Relaxed structures from a DFT study of the 90° Shockley partial in BP (F-43m)

They can include metastable forms and reference structures, such as a clean host or a free molecule. Learned potentials proposed many of the starting structures, and made any amorphous part.

A clean dipole's atoms and cell (144 B and 144 P atoms), relaxed in r2SCAN:
288
Lattice="15.8334 -15.7654 0.0443 17.5002 15.7654 0.0645 0 0 6.4152" pbc="T T T"
P 13.831 -10.823 0.05
P 10.031 -8.225 0.042
P 15.636 -8.188 0.047
B 11.903 -7.553 0.039
P 6.283 -5.528 0.033
B 10.154 -2.229 0.045
B 3.586 3.044 0.025
B 8.96 3.129 0.031
B 12.652 8.179 0.048
P 17.639 -13.425 0.052
B 13.93 -12.788 0.055
P 19.346 -10.772 0.071
B 15.669 -10.155 0.052
B 21.157 -10.096 0.106
P 21.137 -8.167 0.078
B 8.168 -4.855 0.077
P 8.181 -2.842 0.122
B 26.611 -2.462 0.135
P 31.778 -0.334 0.131
P 29.598 2.287 0.126
B 25.702 2.78 0.101
P 25.671 4.819 0.098
B 27.548 5.534 0.107
B 23.787 8.218 0.089
P 12.633 10.117 0.06
P 18.151 10.185 0.068
B 14.447 10.807 0.067
B 20.002 10.858 0.074
P 14.369 12.767 0.082
P 19.929 12.835 0.071
B 16.174 13.449 0.079
B 29.904 0.315 0.163
P 7.201 2.419 0.18
P 26.375 -0.547 0.27
B 7.748 0.542 0.632
B 9.433 0.529 1.395
P 24.158 -0.531 1.495
P 12.845 -8.203 1.646
B 9.095 -7.554 1.648
B 14.704 -7.54 1.648
P 14.725 -5.569 1.64
B 5.303 -4.889 1.631
B 10.998 -4.905 1.639
B 16.589 -4.911 1.643
P 22.131 -3.013 1.633
P 5.228 -2.902 1.637
P 11.067 -2.924 1.632
P 16.668 -2.945 1.632
B 23.97 -2.45 1.628
B 12.978 -2.288 1.632
B 18.536 -2.289 1.632
P 1.217 -0.309 1.573
P 13.169 -0.321 1.613
P 18.695 -0.323 1.614
B 15.05 0.331 1.625
B 20.573 0.321 1.597
B 4.753 0.389 1.565
P 15.231 2.297 1.632
P 20.819 2.281 1.634
P 4.507 2.374 1.624
P 9.797 2.416 1.609
B 22.763 2.892 1.64
B 11.631 3.006 1.631
B 17.105 2.958 1.636
P 11.694 4.947 1.634
P 17.199 4.926 1.647
B 8.062 5.642 1.642
B 13.535 5.583 1.643
B 9.903 8.169 1.633
P 14.888 -13.446 1.658
B 16.702 -12.768 1.657
P 11.019 -10.865 1.651
P 16.606 -10.803 1.657
B 12.875 -10.181 1.651
B 18.424 -10.119 1.664
P 18.395 -8.17 1.658
P 23.889 -8.196 1.678
B 20.23 -7.52 1.674
P 25.728 -5.673 1.673
P 20.244 -5.575 1.657
P 9.109 -5.549 1.659
B 22.085 -4.958 1.653
B 27.551 -5.018 1.71
P 27.506 -3.084 1.734
B 29.277 -2.35 1.734
B 7.078 -2.198 1.728
B 32.661 0.342 1.715
P 26.747 2.185 1.726
B 28.604 2.926 1.724
B 6.268 3.096 1.725
P 22.821 4.881 1.662
P 6.233 5.02 1.669
B 24.72 5.509 1.694
B 19.071 5.582 1.653
P 13.561 7.532 1.652
P 24.727 7.531 1.697
P 19.101 7.556 1.664
B 15.398 8.199 1.659
B 20.967 8.213 1.674
P 15.376 10.161 1.669
P 20.947 10.198 1.682
B 17.209 10.831 1.673
P 17.126 12.798 1.679
B 18.957 13.473 1.675
P 29.05 -0.372 1.781
B 27.164 0.23 1.837
P 6.595 -0.24 1.947
P 10.266 -0.249 3.094
B 23.337 0.235 3.141
B 11.904 -7.555 3.25
P 11.923 -5.568 3.245
P 6.282 -5.534 3.235
B 13.805 -4.919 3.244
P 13.885 -2.948 3.235
P 19.423 -2.95 3.239
B 15.771 -2.291 3.236
B 21.279 -2.319 3.232
B 4.247 -2.234 3.236
B 10.113 -2.227 3.204
P 21.448 -0.353 3.188
P 3.878 -0.257 3.154
P 15.941 -0.324 3.222
B 12.224 0.348 3.178
B 17.816 0.336 3.223
B 2.022 0.362 3.196
P 23.69 2.19 3.242
P 12.475 2.31 3.226
P 18.009 2.302 3.238
B 8.908 3.017 3.248
B 14.34 2.953 3.236
B 19.908 2.952 3.24
B 3.589 3.058 3.217
P 14.43 4.918 3.245
P 8.943 4.968 3.246
B 10.789 5.585 3.24
P 10.807 7.523 3.241
P 17.634 -13.421 3.263
B 13.931 -12.791 3.262
P 13.831 -10.824 3.257
P 19.343 -10.768 3.266
B 15.67 -10.155 3.259
B 21.163 -10.11 3.311
P 10.031 -8.226 3.253
P 15.636 -8.188 3.254
P 21.14 -8.173 3.284
B 17.479 -7.523 3.26
B 22.976 -7.549 3.274
P 17.499 -5.562 3.25
P 22.976 -5.623 3.261
B 24.818 -5.046 3.266
B 8.162 -4.856 3.255
B 19.35 -4.911 3.255
P 24.819 -3.135 3.251
P 8.17 -2.843 3.274
B 26.61 -2.461 3.343
P 31.797 -0.332 3.335
P 29.599 2.287 3.333
B 25.702 2.781 3.309
P 25.67 4.819 3.306
P 19.997 4.924 3.256
B 27.548 5.534 3.317
B 16.286 5.579 3.251
B 21.889 5.56 3.266
P 16.317 7.546 3.262
P 21.911 7.554 3.278
B 12.646 8.169 3.256
B 18.17 8.21 3.269
B 23.786 8.215 3.298
P 12.63 10.113 3.268
P 18.147 10.181 3.279
B 14.446 10.804 3.274
B 19.996 10.851 3.286
P 14.371 12.767 3.288
P 19.912 12.824 3.293
B 16.179 13.449 3.285
B 29.914 0.316 3.368
P 7.072 2.408 3.369
P 26.373 -0.547 3.478
B 6.557 0.539 3.826
B 4.883 0.537 4.593
P 24.157 -0.531 4.703
P 14.727 -5.571 4.849
B 10.989 -4.891 4.842
B 5.348 -4.838 4.835
P 22.131 -3.014 4.841
P 11.04 -2.903 4.829
P 16.671 -2.945 4.841
P 5.323 -2.809 4.839
B 23.969 -2.451 4.836
B 12.964 -2.281 4.83
B 18.538 -2.289 4.841
P 1.196 -0.312 4.812
P 13.145 -0.316 4.792
P 18.698 -0.323 4.824
B 15.039 0.333 4.813
B 20.574 0.321 4.807
B 9.575 0.378 4.79
P 15.23 2.299 4.836
P 20.819 2.281 4.841
P 4.487 2.433 4.827
P 9.767 2.355 4.846
B 22.763 2.892 4.848
B 11.612 2.972 4.838
B 17.107 2.96 4.842
P 11.683 4.929 4.844
B 13.529 5.571 4.85
B 8.063 5.66 4.844
B 9.904 8.174 4.84
P 14.887 -13.445 4.869
B 16.701 -12.764 4.866
P 11.02 -10.867 4.858
P 16.605 -10.803 4.866
B 12.876 -10.183 4.859
B 18.428 -10.131 4.873
P 12.846 -8.206 4.854
P 18.397 -8.176 4.867
P 23.89 -8.186 4.878
B 9.091 -7.545 4.855
B 14.705 -7.542 4.856
B 20.231 -7.522 4.88
P 25.729 -5.669 4.878
P 20.244 -5.576 4.863
P 9.097 -5.531 4.864
B 22.085 -4.96 4.861
B 27.552 -5.016 4.917
B 16.59 -4.91 4.851
P 27.508 -3.083 4.94
B 29.279 -2.349 4.94
B 7.315 -2.174 4.928
B 32.65 0.343 4.944
P 26.747 2.185 4.933
B 28.605 2.924 4.931
P 17.201 4.929 4.854
P 22.821 4.88 4.87
P 6.241 5.032 4.896
B 24.721 5.508 4.902
B 19.075 5.587 4.86
P 13.556 7.525 4.859
P 24.726 7.531 4.905
P 19.108 7.565 4.872
B 15.394 8.195 4.866
B 20.98 8.229 4.882
P 15.372 10.157 4.877
P 20.971 10.226 4.889
B 17.204 10.828 4.882
P 17.116 12.794 4.89
B 18.94 13.47 4.889
P 29.052 -0.371 4.986
B 27.165 0.23 5.042
B 6.271 3.113 4.964
P 7.731 -0.214 5.146
P 4.08 -0.244 6.288
B 23.338 0.235 6.348
P 11.921 -5.565 6.447
B 13.802 -4.916 6.449
P 19.424 -2.951 6.446
P 13.878 -2.944 6.437
B 15.766 -2.29 6.441
B 21.279 -2.318 6.44
B 4.282 -2.232 6.415
P 21.45 -0.353 6.396
P 10.457 -0.264 6.382
P 15.924 -0.323 6.427
B 12.32 0.341 6.418
B 17.807 0.337 6.428
B 2.124 0.369 6.377
P 23.69 2.19 6.449
P 12.488 2.31 6.44
P 18.007 2.302 6.445
B 14.344 2.957 6.443
B 19.907 2.952 6.447
P 8.968 5.03 6.442
B 10.808 5.613 6.446
P 10.817 7.54 6.447
B 22.977 -7.555 6.484
B 17.479 -7.522 6.466
P 17.5 -5.562 6.457
P 22.978 -5.626 6.471
B 24.818 -5.047 6.474
B 19.35 -4.912 6.462
P 24.82 -3.136 6.458
P 14.431 4.92 6.453
P 19.996 4.924 6.463
B 16.287 5.581 6.459
B 21.889 5.56 6.473
P 16.318 7.548 6.469
P 21.912 7.555 6.486
B 18.171 8.212 6.475
